Relaxed structures from a DFT study of rutile TiO2; (111) film at 0% biaxial strain

They can include metastable forms, forms that only their symmetry keeps from distorting, and reference structures, such as a clean host or a free molecule. Many lattices were held, and may come from another functional. Learned potentials proposed many of the starting structures, and made any amorphous part.

A crystal, started in the rutile structure (TiO2), relaxed in PBEsol while clamped as a (111) film:
{"group": "I2_12_12_1", "cell": {"a": 6.495, "b": 6.496, "c": 11.757}, "sites": [["O", "4a", 0.0541, 0, 0.75], ["O", "4a", 0.055, 0, 0.25], ["O", "8d", 0.0545, 0.0002, 0.0003], ["O", "8d", 0.2499, 0.3049, 0.6249], ["O", "8d", 0.2499, 0.3041, 0.8748], ["Ti", "4a", 0.2427, 0.5, 0.25], ["Ti", "4b", 0.25, 0.4927, 0], ["Ti", "8d", 0.245, 0.0054, 0.625]]}

A crystal, started in the rutile structure (TiO2), relaxed in r2SCAN+rVV10 while clamped as a (111) film:
{"group": "P4_2/mnm", "cell": {"a": 4.584, "c": 2.951}, "sites": [["O", "4f", 0.1956, 0.8044, 0.5], ["Ti", "2a", 0, 0, 0]]}

A crystal, started in the rutile structure (TiO2), relaxed in LDA while clamped as a (111) film:
{"group": "P4_2/mnm", "cell": {"a": 4.552, "c": 2.919}, "sites": [["O", "4f", 0.196, 0.804, 0.5], ["Ti", "2a", 0, 0, 0]]}
